Relaxed structures: Pm-3m TiRe(100) on Pnma GeS(100)

8 cells of TiRe(100) on 5 of GeS(100), with [011] along [001]; the film is strained by +2.8% and +0.7% in the plane and −1.8% along its normal. The learned potential PET-MAD placed the film on the substrate, for up to three pairs of terminations. DFT then relaxed up to 6 Å on each side of the interface, with the rest of the substrate held and the rest of the film rigid, and the same atoms of each slab alone.

The interface (50 Ge, 32 Re, 50 S and 32 Ti atoms), relaxed in r2SCAN+rVV10:
164
Lattice="0 4.4093 0 -18.0104 0 0 0 0 50.4" pbc="T T F"
Ge -15.31 2.646 7.195
Ge -11.707 2.646 7.195
Ge -8.105 2.646 7.195
Ge -4.503 2.646 7.195
Ge -0.901 2.646 7.195
S -17.108 4.247 7.506
S -13.505 4.247 7.506
S -9.903 4.247 7.506
S -6.301 4.247 7.506
S -2.699 4.247 7.506
S -15.305 2.056 9.537
S -11.703 2.056 9.537
S -8.101 2.056 9.537
S -4.499 2.056 9.537
S -0.897 2.056 9.537
Ge -17.107 0.457 9.838
Ge -13.505 0.457 9.838
Ge -9.902 0.457 9.838
Ge -6.3 0.457 9.838
Ge -2.698 0.457 9.838
Ge -15.309 3.83 12.56
Ge -11.707 3.83 12.56
Ge -8.105 3.83 12.56
Ge -4.503 3.83 12.56
Ge -0.901 3.83 12.56
S -17.11 2.235 12.855
S -13.508 2.235 12.855
S -9.906 2.235 12.855
S -6.304 2.235 12.855
S -2.702 2.235 12.855
S -15.309 0.03 14.925
S -11.707 0.03 14.925
S -8.105 0.03 14.925
S -4.503 0.03 14.925
S -0.901 0.03 14.925
Ge -17.11 1.626 15.22
Ge -13.508 1.626 15.22
Ge -9.906 1.626 15.22
Ge -6.304 1.626 15.22
Ge -2.702 1.626 15.22
Ge -15.309 2.784 17.819
Ge -11.707 2.784 17.819
Ge -8.105 2.784 17.819
Ge -4.503 2.784 17.819
Ge -0.901 2.784 17.819
S -17.11 4.379 18.115
S -13.508 4.379 18.115
S -9.906 4.379 18.115
S -6.304 4.379 18.115
S -2.702 4.379 18.115
S -15.309 2.174 20.184
S -11.707 2.174 20.184
S -8.105 2.174 20.184
S -4.503 2.174 20.184
S -0.901 2.174 20.184
Ge -17.11 0.579 20.48
Ge -13.508 0.579 20.48
Ge -9.906 0.579 20.48
Ge -6.304 0.579 20.48
Ge -2.702 0.579 20.48
Ge -15.309 3.83 23.078
Ge -11.707 3.83 23.078
Ge -8.105 3.83 23.078
Ge -4.503 3.83 23.078
Ge -0.901 3.83 23.078
S -17.11 2.235 23.374
S -13.508 2.235 23.374
S -9.906 2.235 23.374
S -6.304 2.235 23.374
S -2.702 2.235 23.374
S -15.309 0.03 25.444
S -11.707 0.03 25.444
S -8.105 0.03 25.444
S -4.503 0.03 25.444
S -0.901 0.03 25.444
Ge -17.11 1.626 25.739
Ge -13.508 1.626 25.739
Ge -9.906 1.626 25.739
Ge -6.304 1.626 25.739
Ge -2.702 1.626 25.739
Ge -4.46 2.572 28.312
Ge -0.947 2.573 28.312
Ge -15.166 2.79 28.323
Ge -8.253 2.791 28.325
S -17.167 4.201 28.63
S -6.25 4.202 28.628
S -13.521 0.027 28.757
S -9.896 0.03 28.76
Ge -11.707 2.921 29.023
S -2.704 4.057 28.958
S -4.509 1.855 30.699
S -0.901 1.855 30.699
S -15.256 2.522 30.838
S -8.159 2.528 30.838
Ge -17.373 0.166 30.919
Ge -6.047 0.166 30.918
Ge -13.796 0.885 31.243
Ge -9.619 0.889 31.251
Ge -2.705 3.78 31.377
S -11.711 3.264 31.608
Re -2.705 1.514 32.338
Re -11.711 1.105 32.568
Re -4.957 3.221 32.601
Re -0.453 3.22 32.601
Re -16.097 1.236 32.685
Re -7.322 1.237 32.685
Re -13.899 3.301 32.665
Re -9.522 3.298 32.666
Ti -4.998 1.141 34.137
Ti -0.412 1.14 34.137
Ti -13.95 1.091 34.226
Ti -9.47 1.091 34.226
Ti -16.21 3.375 34.187
Ti -7.21 3.375 34.187
Ti -2.705 3.459 34.178
Ti -11.71 3.294 34.268
Re -2.705 1.188 35.637
Re -11.71 1.122 35.727
Re -16.216 1.153 35.711
Re -7.204 1.152 35.711
Re -13.959 3.337 35.723
Re -9.461 3.337 35.723
Re -4.957 3.357 35.673
Re -0.452 3.357 35.673
Ti -13.968 1.14 37.235
Ti -9.453 1.14 37.235
Ti -4.94 1.151 37.202
Ti -0.47 1.151 37.202
Ti -16.223 3.347 37.228
Ti -11.71 3.345 37.238
Ti -7.197 3.347 37.228
Ti -2.705 3.368 37.202
Re -16.212 1.143 38.761
Re -11.709 1.143 38.761
Re -7.207 1.143 38.761
Re -2.704 1.143 38.761
Re -13.961 3.348 38.761
Re -9.458 3.348 38.761
Re -4.955 3.348 38.761
Re -0.453 3.348 38.761
Ti -13.959 1.147 40.257
Ti -9.456 1.147 40.257
Ti -4.954 1.147 40.257
Ti -0.451 1.147 40.257
Ti -16.21 3.352 40.257
Ti -11.708 3.352 40.257
Ti -7.205 3.352 40.257
Ti -2.702 3.352 40.257
Re -16.213 1.143 41.894
Re -11.711 1.143 41.894
Re -7.208 1.143 41.894
Re -2.706 1.143 41.894
Re -13.962 3.347 41.894
Re -9.46 3.347 41.894
Re -4.957 3.347 41.894
Re -0.454 3.347 41.894
Ti -13.961 1.142 43.218
Ti -9.458 1.142 43.218
Ti -4.956 1.142 43.218
Ti -0.453 1.142 43.218
Ti -16.212 3.347 43.218
Ti -11.71 3.347 43.218
Ti -7.207 3.347 43.218
Ti -2.704 3.347 43.218

The strained slab of Pm-3m TiRe(100) alone (32 Re and 32 Ti atoms), relaxed in r2SCAN+rVV10:
64
Lattice="0 4.4093 0 -18.0104 0 0 0 0 24" pbc="T T F"
Re -6.686 1.093 6.814
Re -16.233 1.519 6.845
Re -2.538 1.5 6.833
Re -0.434 2.947 6.846
Re -14.111 2.952 6.833
Re -9.987 3.371 6.811
Re -11.458 1.276 6.864
Re -5.222 3.203 6.864
Ti -13.969 1.052 8.311
Ti -9.435 1.147 8.29
Ti -7.237 3.32 8.291
Ti -2.698 3.41 8.307
Ti -4.844 1.117 8.362
Ti -0.446 1.051 8.355
Ti -16.215 3.412 8.352
Ti -11.822 3.351 8.367
Re -11.699 1.141 9.81
Re -7.173 1.123 9.761
Re -16.216 1.169 9.819
Re -2.67 1.175 9.822
Re -13.995 3.289 9.825
Re -9.494 3.342 9.762
Re -4.968 3.326 9.807
Re -0.45 3.295 9.818
Ti -13.964 1.121 11.35
Ti -9.449 1.133 11.33
Ti -7.218 3.332 11.329
Ti -2.704 3.344 11.348
Ti -4.956 1.127 11.351
Ti -0.456 1.118 11.357
Ti -16.211 3.346 11.357
Ti -11.711 3.339 11.352
Re -16.212 1.131 12.868
Re -11.71 1.131 12.868
Re -7.207 1.131 12.868
Re -2.704 1.131 12.868
Re -13.961 3.336 12.868
Re -9.458 3.336 12.868
Re -4.956 3.336 12.868
Re -0.453 3.336 12.868
Ti -13.959 1.135 14.364
Ti -9.457 1.135 14.364
Ti -4.954 1.135 14.364
Ti -0.451 1.135 14.364
Ti -16.21 3.339 14.364
Ti -11.708 3.339 14.364
Ti -7.205 3.339 14.364
Ti -2.703 3.339 14.364
Re -16.214 1.13 16.001
Re -11.711 1.13 16.001
Re -7.209 1.13 16.001
Re -2.706 1.13 16.001
Re -13.963 3.335 16.001
Re -9.46 3.335 16.001
Re -4.957 3.335 16.001
Re -0.455 3.335 16.001
Ti -13.961 1.13 17.325
Ti -9.459 1.13 17.325
Ti -4.956 1.13 17.325
Ti -0.453 1.13 17.325
Ti -16.212 3.335 17.325
Ti -11.71 3.335 17.325
Ti -7.207 3.335 17.325
Ti -2.705 3.335 17.325

The interface (50 Ge, 32 Re, 50 S and 32 Ti atoms), relaxed in r2SCAN+rVV10:
164
Lattice="0 4.4093 0 -18.0104 0 0 0 0 50.4" pbc="T T F"
Ge -15.31 2.646 7.132
Ge -11.707 2.646 7.132
Ge -8.105 2.646 7.132
Ge -4.503 2.646 7.132
Ge -0.901 2.646 7.132
S -17.108 4.247 7.443
S -13.505 4.247 7.443
S -9.903 4.247 7.443
S -6.301 4.247 7.443
S -2.699 4.247 7.443
S -15.305 2.056 9.474
S -11.703 2.056 9.474
S -8.101 2.056 9.474
S -4.499 2.056 9.474
S -0.897 2.056 9.474
Ge -17.107 0.457 9.775
Ge -13.505 0.457 9.775
Ge -9.902 0.457 9.775
Ge -6.3 0.457 9.775
Ge -2.698 0.457 9.775
Ge -15.309 3.83 12.497
Ge -11.707 3.83 12.497
Ge -8.105 3.83 12.497
Ge -4.503 3.83 12.497
Ge -0.901 3.83 12.497
S -17.11 2.235 12.792
S -13.508 2.235 12.792
S -9.906 2.235 12.792
S -6.304 2.235 12.792
S -2.702 2.235 12.792
S -15.309 0.03 14.862
S -11.707 0.03 14.862
S -8.105 0.03 14.862
S -4.503 0.03 14.862
S -0.901 0.03 14.862
Ge -17.11 1.626 15.157
Ge -13.508 1.626 15.157
Ge -9.906 1.626 15.157
Ge -6.304 1.626 15.157
Ge -2.702 1.626 15.157
Ge -15.309 2.784 17.756
Ge -11.707 2.784 17.756
Ge -8.105 2.784 17.756
Ge -4.503 2.784 17.756
Ge -0.901 2.784 17.756
S -17.11 4.379 18.052
S -13.508 4.379 18.052
S -9.906 4.379 18.052
S -6.304 4.379 18.052
S -2.702 4.379 18.052
S -15.309 2.174 20.121
S -11.707 2.174 20.121
S -8.105 2.174 20.121
S -4.503 2.174 20.121
S -0.901 2.174 20.121
Ge -17.11 0.579 20.417
Ge -13.508 0.579 20.417
Ge -9.906 0.579 20.417
Ge -6.304 0.579 20.417
Ge -2.702 0.579 20.417
Ge -15.309 3.83 23.015
Ge -11.707 3.83 23.015
Ge -8.105 3.83 23.015
Ge -4.503 3.83 23.015
Ge -0.901 3.83 23.015
S -17.11 2.235 23.311
S -13.508 2.235 23.311
S -9.906 2.235 23.311
S -6.304 2.235 23.311
S -2.702 2.235 23.311
S -15.309 0.03 25.381
S -11.707 0.03 25.381
S -8.105 0.03 25.381
S -4.503 0.03 25.381
S -0.901 0.03 25.381
Ge -17.11 1.626 25.676
Ge -13.508 1.626 25.676
Ge -9.906 1.626 25.676
Ge -6.304 1.626 25.676
Ge -2.702 1.626 25.676
Ge -11.694 2.835 27.919
Ge -15.533 2.844 28.258
Ge -7.935 2.829 28.333
S -13.495 4.38 28.428
S -9.898 4.39 28.436
Ge -1.006 2.915 28.457
S -17.158 0.016 28.628
S -6.309 0.041 28.695
S -2.784 0.055 28.747
Ge -4.542 2.941 29.05
S -11.695 2.225 30.399
Ge -12.969 0.234 30.642
Ge -10.371 0.294 30.675
S -15.03 2.363 30.794
S -8.33 2.499 30.858
S -1.025 2.511 30.986
Ge -2.588 0.931 31.294
Ge -6.856 0.905 31.397
Ge -16.391 0.769 31.487
S -4.731 3.276 31.774
Ti -4.732 1.124 32.832
Ti -11.584 3.302 32.765
Ti -13.858 1.107 32.869
Ti -9.271 1.123 32.866
Ti -0.358 1.142 32.945
Ti -15.995 3.195 32.918
Ti -7.067 3.253 32.86
Ti -2.459 3.289 32.867
Re -11.558 1.111 34.247
Re -16.06 1.069 34.336
Re -7.037 1.082 34.287
Re -2.556 1.089 34.32
Re -13.78 3.304 34.301
Re -9.327 3.316 34.286
Re -4.79 3.313 34.354
Re -0.283 3.309 34.374
Ti -11.551 3.309 35.83
Ti -13.79 1.098 35.867
Ti -9.315 1.104 35.852
Ti -4.81 1.097 35.877
Ti -0.297 1.094 35.901
Ti -16.041 3.283 35.894
Ti -7.061 3.287 35.871
Ti -2.555 3.285 35.889
Re -16.045 1.093 37.406
Re -11.553 1.101 37.388
Re -7.064 1.096 37.384
Re -2.553 1.095 37.395
Re -13.798 3.3 37.402
Re -9.307 3.304 37.392
Re -4.807 3.292 37.394
Re -0.306 3.294 37.422
Ti -13.808 1.091 38.91
Ti -9.306 1.091 38.91
Ti -4.803 1.091 38.91
Ti -0.301 1.091 38.91
Ti -16.06 3.296 38.91
Ti -11.557 3.296 38.91
Ti -7.054 3.296 38.91
Ti -2.552 3.296 38.91
Re -16.057 1.093 40.437
Re -11.555 1.093 40.437
Re -7.052 1.093 40.437
Re -2.55 1.093 40.437
Re -13.806 3.298 40.437
Re -9.303 3.298 40.437
Re -4.801 3.298 40.437
Re -0.298 3.298 40.437
Ti -13.803 1.094 41.962
Ti -9.3 1.094 41.962
Ti -4.797 1.094 41.962
Ti -0.295 1.094 41.962
Ti -16.054 3.299 41.962
Ti -11.551 3.299 41.962
Ti -7.049 3.299 41.962
Ti -2.546 3.299 41.962
Re -16.052 1.096 43.264
Re -11.549 1.096 43.264
Re -7.046 1.096 43.264
Re -2.544 1.096 43.264
Re -13.8 3.301 43.264
Re -9.298 3.301 43.264
Re -4.795 3.301 43.264
Re -0.292 3.301 43.264

The strained slab of Pm-3m TiRe(100) alone (32 Re and 32 Ti atoms), relaxed in r2SCAN+rVV10:
64
Lattice="0 4.4093 0 -18.0104 0 0 0 0 24" pbc="T T F"
Ti -13.798 1.087 6.849
Ti -9.295 1.088 6.849
Ti -4.792 1.088 6.849
Ti -0.29 1.088 6.849
Ti -16.049 3.292 6.849
Ti -11.547 3.292 6.849
Ti -7.044 3.293 6.849
Ti -2.541 3.292 6.849
Re -16.05 1.088 8.174
Re -11.547 1.088 8.174
Re -7.045 1.089 8.174
Re -2.542 1.088 8.174
Re -13.798 3.293 8.174
Re -9.296 3.293 8.174
Re -4.793 3.293 8.174
Re -0.291 3.293 8.174
Ti -13.799 1.089 9.791
Ti -9.296 1.089 9.791
Ti -4.794 1.089 9.791
Ti -0.291 1.089 9.791
Ti -16.05 3.293 9.791
Ti -11.547 3.294 9.791
Ti -7.045 3.294 9.791
Ti -2.542 3.294 9.791
Re -16.05 1.088 11.297
Re -11.548 1.089 11.297
Re -7.045 1.089 11.297
Re -2.542 1.089 11.297
Re -13.799 3.293 11.297
Re -9.296 3.293 11.297
Re -4.794 3.293 11.297
Re -0.291 3.293 11.297
Ti -13.799 1.088 12.814
Ti -9.296 1.088 12.814
Ti -4.794 1.088 12.814
Ti -0.291 1.088 12.814
Ti -16.05 3.293 12.814
Ti -11.548 3.293 12.814
Ti -7.045 3.293 12.814
Ti -2.542 3.293 12.814
Re -16.048 1.09 14.341
Re -11.545 1.09 14.341
Re -7.043 1.09 14.341
Re -2.54 1.09 14.341
Re -13.797 3.294 14.341
Re -9.294 3.294 14.341
Re -4.791 3.294 14.341
Re -0.289 3.294 14.341
Ti -13.793 1.091 15.865
Ti -9.291 1.091 15.865
Ti -4.788 1.091 15.865
Ti -0.285 1.091 15.865
Ti -16.044 3.295 15.865
Ti -11.542 3.295 15.865
Ti -7.039 3.295 15.865
Ti -2.537 3.295 15.865
Re -16.042 1.093 17.168
Re -11.54 1.093 17.168
Re -7.037 1.093 17.168
Re -2.534 1.093 17.168
Re -13.791 3.297 17.168
Re -9.288 3.297 17.168
Re -4.786 3.297 17.168
Re -0.283 3.297 17.168
